Relaxed structures from a DFT study of Zr on Mo's site at the 1/2⟨111⟩ 71° mixed dislocation in Mo (Im-3m)

They can include metastable forms and reference structures, such as a clean host or a free molecule. Learned potentials proposed many of the starting structures, and made any amorphous part.

The defect in the dipole's cell (Mo608Zr), relaxed in PBEsol with the first 411 atoms held:
609
Lattice="37.2058 0 -0.4518 1.2365 31.0146 0.4354 0 0 8.1315" pbc="T T T"
Mo 25.064 1.937 -0.149
Mo 32.927 1.933 -0.083
Mo 28.993 4.07 -0.117
Mo 36.82 4.25 -0.085
Mo 21.181 4.267 -0.144
Mo 25.13 6.333 -0.12
Mo 32.86 6.316 -0.112
Mo 17.371 6.608 -0.111
Mo 28.992 8.49 -0.117
Mo 36.648 8.634 -0.127
Mo 21.357 8.67 -0.1
Mo 13.905 9.036 0.001
Mo 17.725 11.089 -0.047
Mo 14.124 13.567 0.037
Mo 17.855 15.637 0.018
Mo 10.41 11.468 0.111
Mo 10.399 15.875 0.106
Mo 6.924 9.01 0.228
Mo 6.688 13.537 0.182
Mo 22.271 30.952 0.219
Mo 3.434 6.584 0.337
Mo 3.089 11.046 0.273
Mo 30.23 30.675 0.32
Mo 3.693 2.279 0.429
Mo 7.634 4.643 0.438
Mo 38.205 30.953 0.424
Mo 7.77 0.3 0.521
Mo 15.705 0.194 0.643
Mo 11.747 2.535 0.604
Mo 19.779 2.158 0.719
Mo 15.888 4.507 0.737
Mo 11.963 6.821 0.708
Mo 27.685 1.873 0.775
Mo 35.569 2.031 0.842
Mo 31.592 4.093 0.797
Mo 23.794 4.17 0.767
Mo 27.705 6.286 0.785
Mo 35.445 6.386 0.794
Mo 19.969 6.503 0.786
Mo 31.546 8.502 0.784
Mo 23.896 8.584 0.795
Mo 16.336 8.886 0.841
Mo 20.198 10.967 0.831
Mo 16.582 13.432 0.902
Mo 5.072 28.987 0.946
Mo 9.275 9.206 1.041
Mo 12.848 11.391 0.952
Mo 9.16 13.642 1.036
Mo 12.898 15.846 0.98
Mo 16.654 17.957 0.961
Mo 9.136 18.08 1.014
Mo 5.331 20.204 1.024
Mo 12.914 20.298 0.997
Mo 16.745 22.435 0.993
Mo 9.094 22.517 1.004
Mo 5.196 24.632 0.994
Mo 12.935 24.733 1.003
Mo 16.847 26.849 1.021
Mo 9.049 26.926 0.991
Mo 12.955 29.146 1.013
Mo 5.542 11.198 1.137
Mo 5.418 15.718 1.07
Mo 20.862 28.861 1.069
Mo 24.936 30.825 1.146
Mo 6.079 6.699 1.244
Mo 1.978 8.735 1.219
Mo 2.253 4.361 1.279
Mo 32.871 30.719 1.268
Mo 2.436 0.066 1.365
Mo 6.379 2.417 1.367
Mo 36.948 28.74 1.36
Mo 10.411 0.344 1.469
Mo 10.405 4.759 1.465
Mo 18.37 0.067 1.57
Mo 22.428 2.039 1.639
Mo 14.434 2.425 1.569
Mo 30.302 1.872 1.702
Mo 26.396 4.1 1.68
Mo 34.199 4.157 1.712
Mo 18.549 4.379 1.656
Mo 30.28 6.28 1.691
Mo 22.553 6.41 1.687
Mo 14.726 6.717 1.691
Mo 26.442 8.519 1.693
Mo 34.1 8.553 1.686
Mo 18.83 8.77 1.719
Mo 22.694 10.862 1.719
Mo 15.277 11.234 1.798
Mo 19.039 13.299 1.776
Mo 19.135 17.845 1.843
Mo 11.562 9.219 1.891
Mo 11.65 13.653 1.893
Mo 7.902 15.827 1.942
Mo 15.384 15.757 1.855
Mo 11.649 18.09 1.903
Mo 15.437 20.244 1.889
Mo 7.852 20.278 1.916
Mo 19.283 22.349 1.888
Mo 3.993 22.384 1.915
Mo 11.648 22.529 1.905
Mo 7.78 24.703 1.9
Mo 15.511 24.686 1.909
Mo 3.821 26.769 1.873
Mo 19.46 26.752 1.932
Mo 11.648 26.949 1.905
Mo 7.714 29.086 1.871
Mo 15.577 29.082 1.937
Mo 7.973 11.368 1.982
Mo 4.231 13.387 2.03
Mo 4.138 17.908 1.959
Mo 23.527 28.731 1.992
Mo 0.83 6.478 2.149
Mo 4.482 8.855 2.097
Mo 0.609 10.919 2.105
Mo 27.591 30.718 2.084
Mo 1.02 2.149 2.216
Mo 4.919 4.491 2.198
Mo 8.834 6.815 2.218
Mo 35.532 30.827 2.206
Mo 5.109 0.192 2.293
Mo 9.07 2.532 2.331
Mo 13.05 0.301 2.416
Mo 17.114 2.289 2.507
Mo 13.177 4.653 2.495
Mo 25.064 1.937 2.562
Mo 32.927 1.933 2.628
Mo 28.993 4.07 2.593
Mo 36.82 4.25 2.625
Mo 21.181 4.267 2.567
Mo 25.13 6.333 2.59
Mo 32.86 6.316 2.599
Mo 17.371 6.608 2.6
Mo 28.992 8.49 2.594
Mo 36.648 8.634 2.584
Mo 21.357 8.67 2.61
Mo 13.905 9.036 2.712
Mo 17.725 11.089 2.663
Mo 14.124 13.567 2.748
Mo 17.855 15.637 2.729
Mo 2.414 28.87 2.735
Mo 10.41 11.467 2.822
Mo 10.399 15.875 2.816
Mo 6.629 18.014 2.839
Mo 14.158 18.044 2.789
Mo 17.947 20.157 2.78
Mo 10.383 20.311 2.812
Mo 6.541 22.465 2.813
Mo 14.199 22.5 2.805
Mo 18.088 24.609 2.811
Mo 10.36 24.739 2.807
Mo 6.441 26.862 2.786
Mo 14.244 26.919 2.819
Mo 10.339 29.147 2.796
Mo 6.924 9.01 2.939
Mo 6.688 13.537 2.893
Mo 18.212 28.98 2.86
Mo 22.271 30.952 2.93
Mo 3.434 6.584 3.047
Mo 3.089 11.046 2.983
Mo 30.23 30.675 3.031
Mo 3.693 2.279 3.139
Mo 7.634 4.643 3.148
Mo 38.205 30.953 3.135
Mo 7.77 0.3 3.232
Mo 11.747 2.535 3.315
Mo 15.705 0.194 3.353
Mo 19.779 2.158 3.43
Mo 15.888 4.507 3.448
Mo 11.963 6.821 3.419
Mo 27.685 1.873 3.485
Mo 31.592 4.093 3.508
Mo 23.794 4.17 3.477
Mo 27.705 6.286 3.495
Mo 35.445 6.386 3.505
Mo 19.969 6.503 3.497
Mo 31.546 8.502 3.495
Mo 23.896 8.584 3.505
Mo 20.198 10.967 3.542
Mo 35.569 2.031 3.553
Mo 16.336 8.886 3.552
Mo 16.582 13.432 3.612
Mo 12.848 11.391 3.662
Mo 9.16 13.642 3.746
Mo 12.898 15.846 3.691
Mo 16.654 17.957 3.672
Mo 9.136 18.08 3.725
Mo 5.331 20.204 3.735
Mo 12.914 20.298 3.707
Mo 16.745 22.435 3.704
Mo 9.094 22.517 3.714
Mo 5.196 24.632 3.704
Mo 12.935 24.733 3.714
Mo 16.847 26.849 3.732
Mo 9.049 26.926 3.701
Mo 5.072 28.987 3.657
Mo 12.955 29.146 3.724
Mo 9.274 9.205 3.752
Mo 5.542 11.198 3.848
Mo 5.418 15.718 3.78
Mo 20.862 28.861 3.78
Mo 1.978 8.735 3.929
Mo 24.936 30.825 3.857
Mo 2.253 4.361 3.99
Mo 6.079 6.699 3.954
Mo 32.871 30.719 3.978
Mo 2.436 0.066 4.075
Mo 6.379 2.417 4.078
Mo 36.948 28.74 4.071
Mo 10.411 0.344 4.179
Mo 10.405 4.759 4.176
Mo 18.37 0.067 4.28
Mo 22.428 2.039 4.349
Mo 14.434 2.425 4.279
Mo 30.302 1.872 4.413
Mo 26.396 4.1 4.39
Mo 34.199 4.157 4.423
Mo 18.549 4.379 4.367
Mo 30.28 6.28 4.402
Mo 22.553 6.41 4.398
Mo 14.726 6.717 4.402
Mo 26.442 8.519 4.404
Mo 34.1 8.553 4.396
Mo 18.83 8.77 4.429
Mo 22.694 10.862 4.429
Mo 15.277 11.234 4.509
Mo 19.039 13.299 4.487
Mo 11.562 9.219 4.602
Mo 11.65 13.653 4.603
Mo 15.384 15.757 4.565
Mo 19.135 17.845 4.553
Mo 11.649 18.09 4.613
Mo 15.437 20.244 4.6
Mo 7.852 20.278 4.627
Mo 19.283 22.349 4.599
Mo 3.993 22.384 4.626
Mo 11.648 22.529 4.616
Mo 7.78 24.703 4.61
Mo 15.511 24.686 4.619
Mo 3.821 26.769 4.584
Mo 19.46 26.752 4.642
Mo 11.648 26.949 4.616
Mo 7.714 29.086 4.581
Mo 15.577 29.082 4.647
Mo 7.973 11.368 4.693
Mo 4.231 13.387 4.741
Mo 7.902 15.827 4.653
Mo 4.138 17.908 4.669
Mo 23.527 28.731 4.703
Mo 4.482 8.855 4.808
Mo 0.609 10.919 4.816
Mo 27.591 30.718 4.794
Mo 1.02 2.149 4.926
Mo 4.919 4.491 4.909
Mo 0.83 6.478 4.86
Mo 8.834 6.815 4.928
Mo 35.532 30.827 4.917
Mo 5.109 0.192 5.004
Mo 9.07 2.532 5.041
Mo 13.05 0.301 5.126
Mo 17.114 2.289 5.218
Mo 13.177 4.653 5.205
Mo 25.064 1.937 5.272
Mo 32.927 1.933 5.338
Mo 28.993 4.07 5.304
Mo 36.82 4.25 5.336
Mo 21.181 4.267 5.277
Mo 25.13 6.333 5.301
Mo 32.86 6.316 5.309
Mo 17.371 6.608 5.31
Mo 28.992 8.49 5.304
Mo 36.648 8.634 5.294
Mo 21.357 8.67 5.321
Mo 13.905 9.036 5.422
Mo 17.725 11.089 5.374
Mo 17.855 15.637 5.439
Mo 2.414 28.87 5.445
Mo 10.41 11.467 5.532
Mo 14.124 13.567 5.459
Mo 10.399 15.875 5.527
Mo 14.158 18.044 5.5
Mo 17.947 20.157 5.49
Mo 10.383 20.311 5.522
Mo 6.541 22.465 5.524
Mo 14.199 22.5 5.516
Mo 18.088 24.609 5.522
Mo 10.36 24.739 5.518
Mo 6.441 26.862 5.497
Mo 14.244 26.919 5.529
Mo 10.339 29.147 5.507
Mo 6.924 9.01 5.649
Mo 6.688 13.537 5.603
Mo 6.629 18.014 5.55
Mo 18.212 28.98 5.57
Mo 22.271 30.952 5.64
Mo 3.089 11.046 5.694
Mo 30.23 30.675 5.741
Mo 3.693 2.279 5.85
Mo 3.434 6.584 5.758
Mo 38.205 30.953 5.845
Mo 7.77 0.3 5.942
Mo 7.634 4.642 5.859
Mo 11.747 2.535 6.025
Mo 15.705 0.194 6.064
Mo 19.779 2.158 6.14
Mo 11.963 6.821 6.129
Mo 27.685 1.873 6.196
Mo 31.592 4.093 6.218
Mo 23.794 4.17 6.188
Mo 15.888 4.507 6.158
Mo 27.705 6.286 6.206
Mo 35.445 6.386 6.215
Mo 19.969 6.503 6.207
Mo 31.546 8.502 6.205
Mo 23.896 8.584 6.216
Mo 35.569 2.031 6.263
Mo 16.336 8.886 6.262
Mo 20.198 10.967 6.252
Mo 16.582 13.432 6.323
Mo 12.848 11.39 6.373
Mo 12.898 15.846 6.401
Mo 16.654 17.957 6.382
Mo 9.136 18.08 6.435
Mo 5.331 20.204 6.445
Mo 12.914 20.298 6.418
Mo 16.745 22.435 6.415
Mo 9.094 22.517 6.425
Mo 5.196 24.632 6.415
Mo 12.935 24.733 6.424
Mo 16.847 26.849 6.442
Mo 9.049 26.926 6.412
Mo 5.072 28.987 6.367
Mo 12.955 29.146 6.434
Mo 9.274 9.206 6.463
Mo 9.16 13.642 6.457
Mo 5.418 15.718 6.491
Mo 20.862 28.861 6.49
Mo 1.978 8.735 6.64
Mo 5.542 11.198 6.558
Mo 24.936 30.826 6.567
Mo 2.253 4.361 6.7
Mo 6.079 6.699 6.665
Mo 32.871 30.719 6.689
Mo 2.436 0.066 6.786
Mo 6.379 2.417 6.789
Mo 36.948 28.74 6.781
Mo 10.411 0.344 6.89
Mo 10.405 4.758 6.887
Mo 18.37 0.067 6.991
Mo 14.434 2.425 6.99
Mo 30.302 1.872 7.124
Mo 22.428 2.039 7.06
Mo 26.396 4.1 7.101
Mo 34.199 4.157 7.134
Mo 18.549 4.379 7.078
Mo 30.28 6.28 7.113
Mo 22.553 6.41 7.109
Mo 14.726 6.717 7.113
Mo 26.442 8.519 7.115
Mo 34.1 8.553 7.107
Mo 18.83 8.77 7.14
Mo 22.694 10.862 7.14
Mo 15.277 11.234 7.22
Mo 19.039 13.299 7.198
Mo 11.562 9.219 7.313
Mo 11.65 13.653 7.314
Mo 15.384 15.757 7.276
Mo 19.135 17.845 7.264
Mo 11.649 18.09 7.324
Mo 15.437 20.244 7.311
Mo 7.852 20.278 7.338
Mo 19.283 22.349 7.31
Mo 3.993 22.384 7.337
Mo 11.648 22.529 7.327
Mo 7.78 24.703 7.321
Mo 15.511 24.686 7.33
Mo 3.821 26.769 7.295
Mo 11.648 26.949 7.327
Mo 7.714 29.086 7.292
Mo 7.973 11.368 7.404
Mo 7.902 15.827 7.364
Mo 4.138 17.908 7.38
Mo 19.46 26.752 7.353
Mo 23.527 28.731 7.413
Mo 15.577 29.082 7.358
Mo 4.482 8.855 7.519
Mo 0.609 10.919 7.527
Mo 4.231 13.387 7.452
Mo 27.591 30.718 7.504
Mo 1.02 2.149 7.637
Mo 4.919 4.491 7.62
Mo 0.83 6.478 7.571
Mo 8.834 6.815 7.639
Mo 35.532 30.827 7.627
Mo 5.109 0.192 7.715
Mo 13.05 0.301 7.837
Mo 9.07 2.532 7.752
Mo 17.114 2.289 7.929
Mo 13.177 4.653 7.916
Mo 14.158 18.044 8.211
Mo 17.947 20.157 8.201
Mo 10.383 20.311 8.233
Mo 6.541 22.465 8.235
Mo 14.199 22.5 8.227
Mo 18.088 24.609 8.233
Mo 10.36 24.739 8.229
Mo 6.441 26.862 8.208
Mo 14.244 26.919 8.24
Mo 2.414 28.87 8.156
Mo 10.339 29.147 8.218
Mo 6.629 18.014 8.261
Mo 18.212 28.98 8.281
Mo 36.504 13.109 -0.171
Mo 32.789 10.738 -0.128
Mo 25.203 10.773 -0.101
Mo 28.991 12.925 -0.114
Mo 21.505 13.173 -0.054
Mo 32.742 15.182 -0.149
Mo 25.255 15.26 -0.066
Mo 28.975 17.327 -0.088
Mo 21.6 17.72 0.012
Mo 25.356 19.786 -0.002
Mo 21.808 22.249 0.071
Mo 25.915 24.302 0.097
Mo 22.091 26.64 0.132
Mo 2.951 15.581 0.2
Mo 26.205 28.596 0.219
Mo 30.236 26.27 0.324
Mo 34.263 28.603 0.422
Mo 34.564 24.323 0.544
Mo 35.103 19.819 0.648
Mo 35.225 15.297 0.719
Mo 27.726 10.718 0.791
Mo 35.31 10.813 0.765
Mo 31.506 12.932 0.775
Mo 23.985 13.06 0.827
Mo 27.745 15.173 0.805
Mo 31.486 17.36 0.764
Mo 31.371 21.83 0.753
Mo 20.32 15.509 0.894
Mo 24.055 17.585 0.888
Mo 27.78 19.631 0.854
Mo 24.3 22.134 0.949
Mo 20.441 20.052 0.958
Mo 1.46 22.284 1.021
Mo 20.671 24.516 1.002
Mo 1.184 26.657 0.961
Mo 1.667 17.775 1.081
Mo 28.673 24.211 1.082
Mo 24.75 26.513 1.051
Mo 1.772 13.242 1.158
Mo 28.893 28.487 1.185
Mo 33.011 26.382 1.352
Mo 37.56 19.973 1.516
Mo 37.209 24.435 1.452
Mo 37.692 15.436 1.589
Mo 33.959 17.474 1.609
Mo 33.724 22.015 1.561
Mo 30.257 10.704 1.687
Mo 26.479 12.968 1.711
Mo 34.014 13 1.66
Mo 30.245 15.13 1.688
Mo 30.228 19.549 1.719
Mo 22.784 15.38 1.77
Mo 26.508 17.449 1.756
Mo 22.912 19.93 1.836
Mo 26.726 21.985 1.795
Mo 23.268 24.412 1.9
Mo 27.458 26.375 2.005
Mo 31.572 28.491 2.168
Mo 31.813 24.214 2.285
Mo 35.726 26.529 2.301
Mo 36.164 22.164 2.399
Mo 36.506 13.108 2.539
Mo 36.414 17.631 2.467
Mo 32.681 19.652 2.513
Mo 32.789 10.737 2.582
Mo 25.204 10.774 2.609
Mo 28.989 12.924 2.594
Mo 32.742 15.184 2.56
Mo 25.256 15.258 2.642
Mo 28.985 17.352 2.609
Mo 29.076 21.813 2.609
Mo 21.505 13.173 2.656
Mo 21.6 17.718 2.722
Mo 25.356 19.785 2.706
Mo 2.827 20.099 2.845
Mo 21.807 22.25 2.781
Mo 25.914 24.305 2.807
Mo 2.606 24.541 2.802
Mo 22.091 26.64 2.843
Mo 2.951 15.58 2.911
Mo 26.205 28.596 2.93
Mo 30.236 26.267 3.034
Mo 34.264 28.604 3.133
Mo 34.563 24.324 3.256
Mo 35.223 15.297 3.431
Mo 35.106 19.82 3.357
Mo 27.726 10.716 3.503
Mo 35.31 10.814 3.476
Mo 31.507 12.934 3.488
Mo 23.984 13.06 3.539
Mo 27.739 15.164 3.515
Mo 31.487 17.363 3.461
Mo 31.368 21.827 3.458
Mo 20.32 15.509 3.605
Mo 24.056 17.586 3.6
Mo 27.78 19.629 3.552
Mo 20.442 20.051 3.669
Mo 24.3 22.132 3.661
Mo 1.46 22.285 3.733
Mo 20.671 24.516 3.713
Mo 1.184 26.657 3.672
Mo 1.667 17.775 3.793
Mo 28.675 24.208 3.788
Mo 24.75 26.513 3.762
Mo 1.772 13.242 3.869
Mo 28.893 28.487 3.895
Mo 33.014 26.386 4.061
Mo 37.555 19.973 4.226
Mo 37.209 24.435 4.162
Mo 37.693 15.436 4.299
Mo 33.961 17.479 4.313
Mo 30.234 19.549 4.347
Mo 33.726 22.012 4.264
Mo 30.257 10.705 4.397
Mo 26.481 12.971 4.42
Mo 34.015 12.997 4.369
Mo 30.238 15.13 4.388
Mo 22.784 15.381 4.481
Mo 26.511 17.443 4.459
Mo 22.907 19.929 4.546
Mo 26.728 21.987 4.498
Mo 23.268 24.411 4.61
Mo 27.461 26.371 4.714
Mo 31.573 28.49 4.879
Mo 31.813 24.217 4.991
Mo 35.725 26.529 5.012
Mo 36.163 22.165 5.111
Mo 36.414 17.63 5.179
Mo 32.681 19.654 5.211
Mo 32.789 10.738 5.294
Mo 25.203 10.774 5.32
Mo 28.99 12.923 5.306
Mo 36.505 13.109 5.251
Mo 32.736 15.193 5.27
Mo 28.986 17.349 5.306
Mo 29.073 21.817 5.314
Mo 21.505 13.174 5.367
Mo 25.254 15.258 5.355
Mo 21.6 17.718 5.434
Mo 25.359 19.784 5.415
Mo 21.808 22.25 5.492
Mo 25.913 24.305 5.52
Mo 2.606 24.541 5.513
Mo 2.951 15.58 5.621
Mo 2.827 20.1 5.556
Mo 22.091 26.64 5.554
Mo 26.206 28.595 5.641
Mo 30.237 26.27 5.743
Mo 34.264 28.604 5.843
Mo 34.563 24.321 5.967
Mo 35.223 15.299 6.14
Mo 35.107 19.821 6.066
Mo 31.369 21.865 6.146
Mo 27.726 10.718 6.213
Mo 35.311 10.812 6.186
Mo 31.505 12.934 6.195
Mo 23.985 13.06 6.248
Mo 27.738 15.162 6.225
Mo 31.497 17.338 6.158
Mo 27.751 19.631 6.246
Mo 20.32 15.509 6.316
Mo 24.058 17.585 6.31
Mo 20.44 20.052 6.379
Mo 24.302 22.132 6.371
Mo 1.459 22.284 6.443
Mo 20.671 24.515 6.424
Mo 1.183 26.657 6.382
Mo 1.666 17.776 6.503
Mo 28.68 24.217 6.492
Mo 24.752 26.513 6.473
Mo 1.772 13.242 6.579
Mo 28.893 28.487 6.605
Mo 33.01 26.382 6.772
Mo 37.554 19.973 6.937
Mo 37.21 24.435 6.873
Mo 37.693 15.436 7.009
Mo 33.959 17.478 7.027
Mo 33.719 22.012 6.978
Mo 30.257 10.704 7.108
Mo 26.482 12.974 7.132
Mo 34.012 13.003 7.079
Mo 30.241 15.132 7.104
Zr 30.231 19.56 7.099
Mo 22.784 15.38 7.191
Mo 26.511 17.447 7.173
Mo 26.733 21.985 7.211
Mo 22.913 19.929 7.257
Mo 23.268 24.412 7.321
Mo 27.462 26.371 7.426
Mo 31.573 28.491 7.59
Mo 31.807 24.222 7.712
Mo 35.724 26.529 7.722
Mo 36.161 22.164 7.821
Mo 36.412 17.63 7.889
Mo 32.71 19.654 7.951
Mo 29.075 21.852 8.052
Mo 2.606 24.541 8.223
Mo 2.829 20.099 8.266
